Relaxed structures: P63/mmc La(0001) on R-3c Ba3W2O9(11-23)

10 cells of La(0001) on 1 of Ba3W2O9(11-23), with [11-20] along [01-1-1]; the film is strained by +3.1% and −4.8% in the plane and +0.9% along its normal. The learned potential PET-MAD placed the film on the substrate, for up to three pairs of terminations. DFT then relaxed up to 6 Å on each side of the interface, with the rest of the substrate held and the rest of the film rigid, and the same atoms of each slab alone.

The interface (Ba36La40O108W24), relaxed in r2SCAN+rVV10:
208
Lattice="7.4355 0 0 -0.5753 16.0933 0 0 0 46.08" pbc="T T F"
O 3.877 14.626 7.112
O 1.088 14.012 7.983
W 2.544 15.011 8.213
O 2.795 0.661 8.329
O 3.672 3.433 8.393
O 4.86 6.156 8.587
Ba 5.936 13.717 8.652
O -0.318 11.528 8.812
O 4.727 10.418 9.21
Ba 1.237 2.838 9.522
W 4.267 4.713 9.465
O 0.395 9.067 9.538
O 7.195 0.211 9.594
O 2.369 5.433 9.696
Ba 3.358 8.235 9.776
O 3.258 14.51 9.786
W 6.401 10.197 9.931
O 5.875 3.955 9.98
Ba 1.838 12.053 10.144
Ba 4.689 1.318 10.28
Ba 7 6.663 10.316
O 5.688 8.723 10.992
O 3.372 3.56 11.116
O 0.39 14.213 11.119
O 2.017 0.727 11.23
O 4.351 5.903 11.243
W -0.159 15.944 11.244
O 6.909 11.175 11.386
O 0.88 4.427 11.753
W 2.47 5.317 11.762
O 1.944 7.062 11.832
O 6.988 1.618 11.929
O 2.905 9.931 11.858
O 4.106 12.485 11.936
O 5.44 15.367 11.898
Ba 5.589 3.981 12.885
O 4.508 1.24 12.98
Ba 0.4 9.363 13.047
W 3.611 11.142 13.024
Ba 2.697 14.683 13.048
O 6.708 6.639 13.067
O 1.713 11.994 13.133
O 0.011 15.846 13.345
Ba 6.447 13.122 13.379
W 6.114 0.565 13.501
Ba 1.824 2.372 13.528
O 3.057 5.018 13.452
Ba 4.181 7.733 13.573
O 5.177 10.406 13.552
O 6.742 1.835 14.627
O 2.722 10.131 14.616
O 3.723 12.479 14.616
O 5.044 15.319 14.618
O 0.4 4.629 14.726
W -0.087 6.376 14.741
O 1.504 7.246 14.717
O 0.222 11.036 15.224
W 1.813 11.905 15.2
O 1.326 13.652 15.215
O 2.994 0.354 15.314
O 4.117 2.962 15.323
O 5.439 5.803 15.325
O 6.44 8.151 15.325
W 3.63 1.622 16.444
Ba 2.722 5.148 16.401
O 3.939 7.838 16.369
Ba 4.986 10.553 16.368
Ba -0.118 15.929 16.401
O 1.721 2.436 16.531
O 6.137 13.223 16.469
O 0.005 6.337 16.816
Ba 6.439 3.625 16.946
W 5.531 7.151 16.903
Ba 1.269 8.937 16.946
O 2.449 11.643 16.878
O 5.222 0.935 16.977
Ba 3.6 14.313 16.979
O 2.722 0.622 18.022
O 3.723 2.97 18.022
O 5.044 5.811 18.024
O 6.167 8.419 18.033
O -0.176 11.214 18.132
W 6.773 12.961 18.147
O 0.929 13.831 18.123
O 0.222 1.527 18.63
W 1.813 2.397 18.606
O 1.326 4.144 18.621
O 2.419 6.938 18.72
O 3.542 9.547 18.729
O 4.863 12.387 18.731
O 5.864 14.736 18.731
Ba 4.986 1.044 19.774
Ba -0.118 6.42 19.807
W 3.055 8.206 19.85
Ba 2.147 11.733 19.807
O 3.364 14.422 19.776
O 6.137 3.715 19.875
O 1.145 9.021 19.937
O 6.865 12.921 20.222
O 2.449 2.134 20.284
W 4.956 13.736 20.309
Ba 3.6 4.805 20.385
O 4.647 7.519 20.383
Ba 5.864 10.209 20.352
Ba 0.693 15.522 20.352
O 2.147 7.206 21.428
O 3.148 9.555 21.428
O 4.469 12.395 21.43
O 5.592 15.004 21.439
O 7.26 1.705 21.538
O 0.929 4.322 21.529
W 6.773 3.452 21.553
O 7.082 8.111 22.036
W 1.238 8.981 22.012
O 0.751 10.728 22.027
O 3.542 0.038 22.135
O 4.863 2.879 22.137
O 5.864 5.227 22.137
O 1.844 13.523 22.126
Ba 2.164 2.196 23.171
O 3.36 4.952 23.246
Ba 4.489 7.72 23.158
Ba 6.752 12.922 23.217
W 2.511 14.775 23.247
O 5.51 10.355 23.355
O 0.582 15.597 23.376
O 6.877 3.405 23.627
W 4.965 4.245 23.713
O 1.886 8.678 23.674
O 4.107 14.093 23.748
Ba 5.888 0.694 23.763
Ba 0.77 5.991 23.771
Ba 3.022 11.369 23.809
O 3.203 0.054 24.801
O 4.457 2.903 24.825
O 1.629 13.777 24.837
O 5.654 5.462 24.872
O 0.351 10.947 24.942
O 6.679 8.301 24.986
W 6.144 10.068 25.08
O 0.79 1.225 25.428
W 0.719 15.571 25.404
O 4.157 9.384 25.512
O 6.549 14.736 25.533
O 5.314 11.964 25.626
O 1.662 4.021 25.905
O 2.884 6.665 25.885
Ba 1.633 8.913 26.451
Ba 3.938 14.086 26.483
Ba 6.711 3.389 26.632
O 5.507 1.039 26.865
Ba 5.338 7.158 26.945
Ba 3.032 1.974 27.015
W 2.268 5.38 27.009
W 4.658 10.647 27.048
O 2.841 11.413 26.962
Ba 0.229 12.603 27.04
O 1.473 15.303 27.081
O 0.574 6.251 27.264
O 6.619 9.949 27.256
O 3.995 4.708 27.456
W 6.261 0.335 28.388
O 0.471 1.271 28.369
O 4.153 9.309 28.401
O 5.095 11.95 28.528
O 1.613 4.16 28.678
O 6.578 14.759 28.71
O 4.019 15.6 29.012
La 2.798 11.18 29.534
La 1.393 15.239 29.53
La 0.612 6.226 29.716
La 6.392 9.966 29.695
La 3.898 4.604 29.831
La 0.653 2.621 30.242
La 5.142 13.692 30.263
La 3.394 8.075 30.439
La 4.585 1.314 30.886
La 1.125 12.131 31.734
La 6.03 6.532 32.963
La 4.623 10.075 33.035
La 0.887 9.528 33.207
La 1.954 0.131 33.271
La 2.355 6.279 33.282
La 5.913 0.113 33.432
La 3.983 3.375 33.363
La 0.127 3.462 33.445
La 3.175 13.306 33.429
La 6.532 13.192 33.628
La 2.329 2.486 36.382
La 6.047 2.486 36.382
La 0.727 5.705 36.382
La 4.445 5.705 36.382
La 2.843 8.923 36.382
La 6.561 8.923 36.382
La 1.241 12.142 36.382
La 4.959 12.142 36.382
La -0.361 15.361 36.382
La 3.356 15.361 36.382
La 0.239 1.412 39.143
La 3.957 1.412 39.143
La 2.355 4.63 39.143
La 6.073 4.63 39.143
La 0.753 7.849 39.143
La 4.471 7.849 39.143
La 2.868 11.068 39.143
La 6.586 11.068 39.143
La 1.266 14.286 39.143
La 4.984 14.286 39.143

The strained slab of P63/mmc La(0001) alone (La40), relaxed in r2SCAN+rVV10:
40
Lattice="7.4355 0 0 -0.5753 16.0933 0 0 0 22.4" pbc="T T F"
La 2.608 2.108 6.91
La 0.956 5.275 6.919
La 4.694 5.284 6.914
La 3.096 8.524 6.934
La 6.824 8.53 6.905
La 5.205 11.744 6.947
La 1.489 11.76 6.929
La -0.093 14.942 6.917
La 3.623 14.948 6.914
La 6.308 2.104 6.95
La 2.729 6.02 9.732
La 6.458 6.02 9.728
La 1.134 9.246 9.74
La 4.857 9.227 9.742
La 1.653 15.667 9.72
La 5.365 15.685 9.733
La 0.628 2.795 9.759
La 4.344 2.801 9.76
La 3.243 12.462 9.755
La 6.957 12.451 9.758
La 2.702 1.793 12.861
La 6.419 1.793 12.861
La 1.099 5.012 12.861
La 4.817 5.012 12.861
La 3.215 8.231 12.861
La 6.933 8.231 12.861
La 1.613 11.45 12.861
La 5.331 11.45 12.861
La 0.011 14.668 12.861
La 3.729 14.668 12.861
La 0.611 0.719 15.622
La 4.329 0.719 15.622
La 2.727 3.938 15.622
La 6.445 3.938 15.622
La 1.125 7.156 15.622
La 4.843 7.156 15.622
La 3.24 10.375 15.622
La 6.958 10.375 15.622
La 1.638 13.594 15.622
La 5.356 13.594 15.622
